Relaxed structures from a DFT study of Ti(OiPr)4 adsorbed on bare W(110)

They can include metastable forms and reference structures, such as a clean host or a free molecule. Learned potentials proposed many of the starting structures, and made any amorphous part.

A slab (C12H28O4TiW84), relaxed in r2SCAN+rVV10 with the first 42 atoms held:
129
Lattice="12.9382 0 0 -5.9863 11.47 0 0 0 31" pbc="T T F"
W 3.862 0.273 5
W 11.586 0.819 5
W 6.373 1.365 5
W 1.159 1.912 5
W 8.883 2.458 5
W 3.669 3.004 5
W -1.545 3.55 5
W 6.179 4.096 5
W 0.966 4.643 5
W 8.69 5.189 5
W 3.476 5.735 5
W -1.738 6.281 5
W 5.986 6.827 5
W 0.772 7.374 5
W 8.497 7.92 5
W 3.283 8.466 5
W -1.931 9.012 5
W 5.793 9.558 5
W 0.579 10.104 5
W -4.635 10.651 5
W 3.09 11.197 5
W 0 0 7.235
W 7.724 0.546 7.235
W 2.51 1.092 7.235
W 10.235 1.639 7.235
W 5.021 2.185 7.235
W -0.193 2.731 7.235
W 7.531 3.277 7.235
W 2.317 3.823 7.235
W 10.042 4.37 7.235
W 4.828 4.916 7.235
W -0.386 5.462 7.235
W 7.338 6.008 7.235
W 2.124 6.554 7.235
W -3.09 7.101 7.235
W 4.635 7.647 7.235
W -0.579 8.193 7.235
W 7.145 8.739 7.235
W 1.931 9.285 7.235
W -3.283 9.832 7.235
W 4.441 10.378 7.235
W -0.772 10.924 7.235
W 5.968 6.839 9.437
W 3.863 0.27 9.471
W 11.589 0.816 9.471
W 6.385 1.389 9.487
W 1.163 1.906 9.473
W 8.893 2.478 9.482
W 3.672 3.002 9.473
W -1.536 3.543 9.458
W 6.173 4.108 9.463
W 0.971 4.643 9.466
W 8.697 5.182 9.494
W 3.472 5.736 9.469
W -1.75 6.261 9.48
W 0.77 7.379 9.47
W 8.488 7.915 9.464
W 3.275 8.473 9.472
W -1.943 8.989 9.488
W 5.792 9.562 9.468
W 0.574 10.109 9.47
W -4.631 10.649 9.474
W 3.083 11.199 9.47
W 7.727 0.535 11.633
W 2.521 1.084 11.648
W 10.248 1.604 11.598
W 5.009 2.185 11.623
W -0.176 2.717 11.624
W 2.327 3.818 11.623
W 4.809 4.919 11.635
W -0.349 5.472 11.591
W 7.291 6.027 11.607
W 2.125 6.566 11.636
W 4.638 7.65 11.609
W -0.568 8.196 11.629
W 7.13 8.752 11.62
W 1.931 9.287 11.642
W -3.286 9.837 11.636
W 4.434 10.373 11.642
W -0.772 10.923 11.631
W -5.976 11.46 11.634
W 7.519 3.306 11.819
W 10.12 4.334 11.754
W -3.13 7.096 11.807
O 7.637 3.381 13.841
O 10.172 4.37 13.832
H -0.111 3.223 13.851
Ti 8.395 5.34 13.93
O -3.262 7.028 13.872
H -3.157 9.084 13.931
H 7.677 1.349 14.093
H 5.017 5.001 14.174
H -1.058 5.395 14.318
H -0.903 8.071 14.337
H 5.325 2.261 14.376
C -3.038 8.231 14.638
C 7.464 2.244 14.71
C -0.762 3.299 14.742
C -1.637 4.538 14.709
H 11.585 2.388 14.835
H 5.831 7.366 14.782
H 3.86 6.039 15.032
C 4.814 5.516 15.125
C 6.038 2.171 15.204
O 7.197 5.908 15.163
C -1.615 8.262 15.15
H 7.866 8.479 15.274
H 9.48 2.283 15.448
C 5.936 6.49 15.441
H -0.062 3.358 15.58
H -1.388 9.247 15.563
H 5.863 1.209 15.691
C -4.077 8.421 15.715
C 8.464 2.288 15.84
H 5.841 2.971 15.917
H 4.723 4.748 15.895
H -1.456 7.51 15.925
C -2.115 4.868 16.117
H -2.881 5.646 16.11
H -3.876 9.357 16.241
H 8.31 3.186 16.442
H 8.875 7.602 16.436
H 8.334 1.414 16.482
H 10.421 3.985 16.612
H -1.274 5.233 16.709
C 5.871 6.931 16.895
H 4.886 7.35 17.113
H 6.623 7.685 17.12
H 6.032 6.07 17.549

A slab (C12H28O4TiW84), relaxed in r2SCAN+rVV10 with the first 42 atoms held:
129
Lattice="12.9382 0 0 -5.9863 11.47 0 0 0 31" pbc="T T F"
W 3.862 0.273 5
W 11.586 0.819 5
W 6.373 1.365 5
W 1.159 1.912 5
W 8.883 2.458 5
W 3.669 3.004 5
W -1.545 3.55 5
W 6.179 4.096 5
W 0.966 4.643 5
W 8.69 5.189 5
W 3.476 5.735 5
W -1.738 6.281 5
W 5.986 6.827 5
W 0.772 7.374 5
W 8.497 7.92 5
W 3.283 8.466 5
W -1.931 9.012 5
W 5.793 9.558 5
W 0.579 10.104 5
W -4.635 10.651 5
W 3.09 11.197 5
W 0 0 7.235
W 7.724 0.546 7.235
W 2.51 1.092 7.235
W 10.235 1.639 7.235
W 5.021 2.185 7.235
W -0.193 2.731 7.235
W 7.531 3.277 7.235
W 2.317 3.823 7.235
W 10.042 4.37 7.235
W 4.828 4.916 7.235
W -0.386 5.462 7.235
W 7.338 6.008 7.235
W 2.124 6.554 7.235
W -3.09 7.101 7.235
W 4.635 7.647 7.235
W -0.579 8.193 7.235
W 7.145 8.739 7.235
W 1.931 9.285 7.235
W -3.283 9.832 7.235
W 4.441 10.378 7.235
W -0.772 10.924 7.235
W 3.858 0.273 9.47
W 11.587 0.819 9.471
W 6.371 1.366 9.468
W 1.168 1.926 9.476
W 8.881 2.455 9.474
W 3.681 3.02 9.478
W -1.545 3.547 9.467
W 6.18 4.097 9.469
W 0.977 4.657 9.484
W 8.693 5.19 9.469
W 3.466 5.717 9.491
W -1.734 6.282 9.469
W 5.974 6.813 9.478
W 0.771 7.376 9.466
W 8.496 7.921 9.471
W 3.277 8.45 9.478
W -1.932 9.011 9.474
W 5.793 9.559 9.462
W 0.579 10.108 9.468
W -4.636 10.65 9.469
W 3.092 11.196 9.469
W 7.731 0.549 11.645
W 2.524 1.066 11.607
W 10.229 1.629 11.646
W 5.037 2.164 11.611
W -0.213 2.721 11.614
W 7.545 3.258 11.616
W 10.041 4.367 11.624
W -0.414 5.478 11.601
W 7.37 6.015 11.614
W -3.091 7.11 11.648
W 4.655 7.681 11.589
W -0.606 8.203 11.618
W 7.157 8.744 11.639
W 1.916 9.319 11.616
W -3.286 9.822 11.649
W 4.441 10.389 11.64
W -0.774 10.922 11.631
W 6.949 11.456 11.63
W 2.325 3.84 11.772
W 4.844 4.891 11.766
W 2.101 6.581 11.754
H 0.289 2.591 13.784
H 7.038 5.734 13.837
O 2.054 3.64 13.873
O 5.058 5.198 13.875
O 2.258 6.816 13.895
H 1.685 8.782 13.902
Ti 3.17 5.179 14.231
H 6.849 3.32 14.33
C 0.937 3.059 14.566
H -0.199 4.883 14.568
C 6.295 5.383 14.592
C 1.906 7.997 14.657
H 1.965 1.191 14.808
H -0.163 7.427 14.755
H 3.931 8.68 14.827
C 6.776 4.061 15.134
H 5.884 7.42 15.124
C 0.104 4.102 15.273
C 1.432 1.92 15.426
C 0.637 7.74 15.432
C 3.082 8.459 15.48
H 7.764 4.176 15.582
C 6.168 6.487 15.614
H -0.806 3.639 15.659
H 0.589 1.415 15.9
H 6.082 3.677 15.883
H 0.322 8.654 15.937
O 3.162 5.039 16.048
H 2.818 9.377 16.01
H 0.648 4.561 16.098
H 7.133 6.639 16.1
H 2.11 2.285 16.198
H 0.795 6.958 16.177
H 3.37 7.701 16.21
H 5.425 6.233 16.37
H 4.204 2.852 17.099
C 3.021 4.64 17.395
H 2.065 4.105 17.485
C 4.137 3.689 17.796
H 5.097 4.21 17.808
H 2.156 6.526 18.019
H 3.91 6.417 18.243
C 2.972 5.861 18.301
H 3.951 3.292 18.795
H 2.822 5.551 19.337

A slab (C12H28O4TiW84), relaxed in r2SCAN+rVV10 with the first 42 atoms held:
129
Lattice="12.9382 0 0 -5.9863 11.47 0 0 0 31" pbc="T T F"
W 3.862 0.273 5
W 11.586 0.819 5
W 6.373 1.365 5
W 1.159 1.912 5
W 8.883 2.458 5
W 3.669 3.004 5
W -1.545 3.55 5
W 6.179 4.096 5
W 0.966 4.643 5
W 8.69 5.189 5
W 3.476 5.735 5
W -1.738 6.281 5
W 5.986 6.827 5
W 0.772 7.374 5
W 8.497 7.92 5
W 3.283 8.466 5
W -1.931 9.012 5
W 5.793 9.558 5
W 0.579 10.104 5
W -4.635 10.651 5
W 3.09 11.197 5
W 0 0 7.235
W 7.724 0.546 7.235
W 2.51 1.092 7.235
W 10.235 1.639 7.235
W 5.021 2.185 7.235
W -0.193 2.731 7.235
W 7.531 3.277 7.235
W 2.317 3.823 7.235
W 10.042 4.37 7.235
W 4.828 4.916 7.235
W -0.386 5.462 7.235
W 7.338 6.008 7.235
W 2.124 6.554 7.235
W -3.09 7.101 7.235
W 4.635 7.647 7.235
W -0.579 8.193 7.235
W 7.145 8.739 7.235
W 1.931 9.285 7.235
W -3.283 9.832 7.235
W 4.441 10.378 7.235
W -0.772 10.924 7.235
W 3.858 0.273 9.467
W 11.587 0.816 9.47
W 6.374 1.367 9.466
W 1.167 1.923 9.473
W 8.885 2.457 9.473
W 3.68 3.023 9.479
W -1.543 3.545 9.467
W 6.181 4.099 9.468
W 0.977 4.661 9.482
W 8.692 5.189 9.463
W 3.464 5.723 9.493
W -1.735 6.282 9.466
W 5.968 6.812 9.485
W 0.771 7.377 9.473
W 8.495 7.921 9.467
W 3.275 8.446 9.485
W -1.934 9.013 9.472
W 5.792 9.555 9.467
W 0.579 10.106 9.466
W -4.636 10.648 9.472
W 3.094 11.196 9.466
W 7.734 0.553 11.633
W 2.516 1.068 11.617
W 10.238 1.631 11.647
W 5.034 2.146 11.593
W -0.214 2.716 11.621
W 7.556 3.266 11.613
W 10.044 4.365 11.632
W -0.425 5.455 11.591
W 7.374 6.014 11.611
W -3.102 7.106 11.628
W 4.637 7.636 11.629
W -0.6 8.203 11.631
W 7.142 8.734 11.636
W 1.93 9.324 11.615
W -3.293 9.831 11.644
W 4.45 10.376 11.628
W -0.781 10.929 11.624
W -5.984 11.465 11.636
W 2.303 3.818 11.742
W 4.884 4.891 11.784
W 2.073 6.603 11.787
O 5.067 4.609 13.843
H 6.906 3.738 13.937
O 2.226 3.768 13.87
O 1.892 6.665 13.896
H -0.381 8.469 13.897
H 1.82 9.491 14.012
H 0.689 2.44 14.053
Ti 3.281 5.329 14.153
H 7.168 6.118 14.459
H -0.679 6.808 14.523
C 6.193 4.206 14.645
C 1.317 3.037 14.736
C -0.156 7.745 14.708
H -0.134 4.614 14.804
C 1.334 7.56 14.885
H 3.156 8.737 14.913
C 2.076 8.877 14.894
H 2.73 1.434 14.962
H 5.319 2.299 15.095
C 6.861 5.419 15.246
C 0.436 3.995 15.502
C 2.122 2.089 15.593
C 5.758 3.145 15.63
H -0.578 8.21 15.604
H 7.757 5.118 15.793
H 1.509 7.045 15.836
H 1.773 9.474 15.758
O 3.498 5.66 15.934
H 6.187 5.947 15.921
H -0.275 3.432 16.11
H 1.452 1.467 16.19
H 6.625 2.786 16.188
H 1.029 4.635 16.158
H 2.782 2.643 16.264
H 5.022 3.538 16.333
H 4.85 7.773 16.728
C 3.865 5.925 17.268
H 3.202 7.978 17.34
H 4.798 5.378 17.474
C 4.126 7.41 17.46
H 2.621 4.341 18.064
H 1.852 5.937 18.054
C 2.794 5.408 18.216
H 4.519 7.6 18.46
H 3.1 5.564 19.253

The free adsorbate (C12H28O4Ti), relaxed in r2SCAN+rVV10:
45
C12H28O4Ti
Ti 0.022 0.071 -0.762
C -0.171 -3.819 -0.813
C -0.756 -2.76 -1.732
C -2.245 -2.563 -1.506
O -0.062 -1.545 -1.551
H 0.9 -3.925 -0.985
H -0.328 -3.534 0.231
H -0.649 -4.786 -0.983
H -0.59 -3.065 -2.775
H -2.431 -2.257 -0.474
H -2.634 -1.786 -2.166
H -2.789 -3.49 -1.7
C 2.264 -0.343 2.627
C 2.486 -0.296 1.124
C 2.915 -1.64 0.564
O 1.301 0.138 0.499
H 1.935 0.629 2.996
H 1.495 -1.081 2.866
H 3.184 -0.62 3.144
H 3.263 0.45 0.901
H 3.037 -1.584 -0.519
H 3.861 -1.958 1.006
H 2.157 -2.395 0.783
C -1.479 1.24 2.299
C -2.304 1.11 1.031
C -3.565 0.29 1.247
O -1.54 0.513 0.008
H -2.055 1.735 3.083
H -1.182 0.251 2.656
H -0.572 1.817 2.113
H -2.587 2.114 0.682
H -3.305 -0.706 1.611
H -4.116 0.183 0.312
H -4.214 0.769 1.983
C 2.252 2.824 -1.674
C 0.797 2.656 -2.083
C -0.14 3.476 -1.209
O 0.444 1.289 -2.04
H 2.563 3.867 -1.764
H 2.897 2.212 -2.306
H 2.383 2.508 -0.637
H 0.68 2.977 -3.128
H 0.075 4.542 -1.302
H -1.178 3.301 -1.495
H -0.018 3.191 -0.16

A slab (C12H28O4TiW84), relaxed in rev-vdW-DF2 with the first 42 atoms held:
129
Lattice="12.9809 0 0 -6.0061 11.5079 0 0 0 31.1023" pbc="T T F"
W 3.875 0.274 5.016
W 11.624 0.822 5.016
W 6.394 1.369 5.016
W 1.163 1.918 5.016
W 8.912 2.466 5.016
W 3.681 3.014 5.016
W -1.55 3.562 5.016
W 6.199 4.109 5.016
W 0.969 4.658 5.016
W 8.719 5.206 5.016
W 3.487 5.754 5.016
W -1.744 6.302 5.016
W 6.006 6.849 5.016
W 0.774 7.398 5.016
W 8.525 7.946 5.016
W 3.294 8.494 5.016
W -1.937 9.042 5.016
W 5.812 9.589 5.016
W 0.581 10.137 5.016
W -4.65 10.686 5.016
W 3.1 11.234 5.016
W 0 0 7.259
W 7.75 0.548 7.259
W 2.518 1.096 7.259
W 10.269 1.644 7.259
W 5.038 2.192 7.259
W -0.194 2.74 7.259
W 7.556 3.288 7.259
W 2.325 3.836 7.259
W 10.075 4.384 7.259
W 4.844 4.932 7.259
W -0.387 5.48 7.259
W 7.362 6.028 7.259
W 2.131 6.576 7.259
W -3.1 7.124 7.259
W 4.65 7.672 7.259
W -0.581 8.22 7.259
W 7.169 8.768 7.259
W 1.937 9.316 7.259
W -3.294 9.864 7.259
W 4.456 10.412 7.259
W -0.775 10.96 7.259
W 3.877 0.271 9.5
W 11.626 0.819 9.5
W 6.408 1.394 9.517
W 1.166 1.913 9.502
W 8.922 2.489 9.515
W 3.685 3.011 9.502
W -1.542 3.555 9.489
W 6.196 4.121 9.493
W 0.974 4.658 9.496
W 8.726 5.198 9.526
W 3.484 5.754 9.498
W -1.757 6.281 9.511
W 5.988 6.862 9.467
W 0.772 7.403 9.5
W 8.517 7.939 9.495
W 3.285 8.501 9.502
W -1.95 9.017 9.517
W 5.812 9.593 9.498
W 0.575 10.143 9.499
W -4.646 10.683 9.503
W 3.093 11.236 9.5
W 10.285 1.608 11.636
W -0.345 5.487 11.628
W 7.313 6.048 11.646
W 4.651 7.675 11.647
W 7.755 0.535 11.666
W 2.527 1.089 11.682
W 5.023 2.195 11.656
W -0.176 2.725 11.658
W 2.333 3.829 11.66
W 4.821 4.937 11.666
W 2.135 6.587 11.672
W -0.567 8.22 11.661
W 7.149 8.781 11.657
W 1.94 9.316 11.678
W -3.3 9.872 11.668
W 4.45 10.405 11.677
W -0.775 10.959 11.664
W -5.996 11.499 11.669
W 10.157 4.347 11.798
W -3.144 7.115 11.837
W 7.545 3.321 11.852
H -0.168 3.167 13.921
O 7.651 3.389 13.886
O 10.206 4.384 13.886
O -3.275 7.068 13.909
Ti 8.422 5.357 13.974
H -3.159 9.133 13.957
H 7.719 1.348 14.133
H 4.968 5.093 14.24
H 5.332 2.214 14.349
H -1.046 5.392 14.378
H -0.896 8.115 14.353
C -3.038 8.277 14.676
C 7.47 2.243 14.754
C -0.789 3.292 14.836
C -1.647 4.545 14.781
H 5.843 7.421 14.891
H 11.587 2.385 14.978
C 6.027 2.137 15.206
C 4.824 5.56 15.234
O 7.218 5.94 15.203
H 3.859 6.09 15.219
C -1.606 8.308 15.178
H 7.903 8.548 15.325
C 5.964 6.524 15.535
H 9.474 2.295 15.557
H -1.374 9.303 15.588
H 5.855 1.16 15.684
H -0.059 3.371 15.658
C -4.072 8.482 15.761
C 8.439 2.294 15.918
H 5.782 2.934 15.921
H 4.776 4.753 15.979
H -1.435 7.554 15.96
C -2.136 4.902 16.183
H -2.888 5.704 16.161
H -3.858 9.427 16.284
H 8.26 3.195 16.526
H 8.922 7.663 16.494
H 8.295 1.41 16.558
H 10.413 4.03 16.69
H -1.286 5.257 16.785
C 5.945 6.939 17.003
H 6.715 7.688 17.225
H 4.964 7.367 17.259
H 6.117 6.059 17.643

A slab (C12H28O4TiW84), relaxed in vdW-DF2 with the first 42 atoms held:
129
Lattice="13.2824 0 0 -6.1456 11.7751 0 0 0 31.8246" pbc="T T F"
W 3.965 0.28 5.133
W 11.894 0.841 5.133
W 6.543 1.401 5.133
W 1.19 1.963 5.133
W 9.119 2.523 5.133
W 3.767 3.084 5.133
W -1.586 3.644 5.133
W 6.343 4.205 5.133
W 0.992 4.766 5.133
W 8.921 5.327 5.133
W 3.568 5.888 5.133
W -1.784 6.448 5.133
W 6.145 7.009 5.133
W 0.792 7.57 5.133
W 8.723 8.131 5.133
W 3.37 8.691 5.133
W -1.982 9.252 5.133
W 5.947 9.812 5.133
W 0.594 10.373 5.133
W -4.758 10.934 5.133
W 3.172 11.495 5.133
W 0 0 7.427
W 7.929 0.56 7.427
W 2.577 1.121 7.427
W 10.507 1.683 7.427
W 5.155 2.243 7.427
W -0.198 2.804 7.427
W 7.731 3.364 7.427
W 2.379 3.925 7.427
W 10.309 4.486 7.427
W 4.956 5.047 7.427
W -0.396 5.607 7.427
W 7.533 6.168 7.427
W 2.181 6.728 7.427
W -3.172 7.29 7.427
W 4.758 7.85 7.427
W -0.594 8.411 7.427
W 7.335 8.972 7.427
W 1.982 9.532 7.427
W -3.37 10.094 7.427
W 4.559 10.654 7.427
W -0.792 11.215 7.427
W 3.969 0.277 9.721
W 11.895 0.837 9.722
W 6.56 1.429 9.741
W 1.193 1.959 9.724
W 9.132 2.55 9.746
W 3.77 3.081 9.722
W -1.579 3.64 9.715
W 6.345 4.219 9.718
W 0.997 4.768 9.718
W 3.564 5.888 9.72
W -1.802 6.424 9.741
W 6.128 7.022 9.688
W 0.789 7.576 9.723
W 8.713 8.12 9.722
W 3.361 8.698 9.726
W -1.997 9.223 9.742
W 5.946 9.816 9.721
W 0.588 10.378 9.721
W -4.754 10.932 9.725
W 3.164 11.496 9.723
W 8.931 5.319 9.769
W 7.937 0.544 11.934
W 10.524 1.648 11.909
W 5.136 2.25 11.925
W -0.172 2.787 11.919
W 2.388 3.917 11.939
W 4.936 5.054 11.925
W -0.353 5.608 11.903
W 7.488 6.188 11.941
W 2.185 6.739 11.947
W 4.763 7.848 11.923
W -0.577 8.409 11.928
W 7.315 8.985 11.928
W -3.382 10.107 11.929
W 4.551 10.646 11.95
W -0.793 11.215 11.936
W -6.135 11.768 11.941
W 2.586 1.116 11.956
W 1.986 9.532 11.954
W 10.402 4.447 12.108
W 7.707 3.392 12.159
W -3.223 7.299 12.151
O 7.791 3.509 14.241
O 10.395 4.495 14.259
O -3.363 7.244 14.268
H -0.461 3.046 14.397
Ti 8.597 5.495 14.357
H -3.085 9.292 14.424
H 7.553 1.496 14.638
H 5.308 2.619 14.798
H -1.119 5.382 14.878
H -0.903 8.117 14.858
H 5.004 6.894 14.996
C -3.047 8.429 15.105
C 7.443 2.433 15.198
C -1.779 4.582 15.239
C -1 3.267 15.323
H 11.621 2.425 15.54
C 5.989 2.573 15.652
O 7.481 6.065 15.697
C -1.619 8.335 15.656
H 8.201 8.8 15.737
H 4.829 5.352 15.841
H 9.445 2.279 16.009
C 5.068 6.409 15.971
H -0.246 3.338 16.113
H -1.339 9.295 16.1
H 5.853 3.476 16.247
C -4.098 8.666 16.187
H 5.709 1.707 16.259
C 8.425 2.416 16.368
H -1.53 7.563 16.421
C -2.314 4.957 16.633
H -3.007 5.796 16.596
C 6.469 6.6 16.57
H 4.316 6.859 16.626
H 6.656 7.677 16.655
H -3.842 9.581 16.729
H 8.364 3.342 16.943
H 9.14 7.841 16.901
H 8.181 1.582 17.033
H 10.467 4.113 17.105
H -1.472 5.247 17.267
H 6.431 4.896 17.932
C 6.622 5.971 17.966
H 7.634 6.129 18.347
H 5.915 6.426 18.665
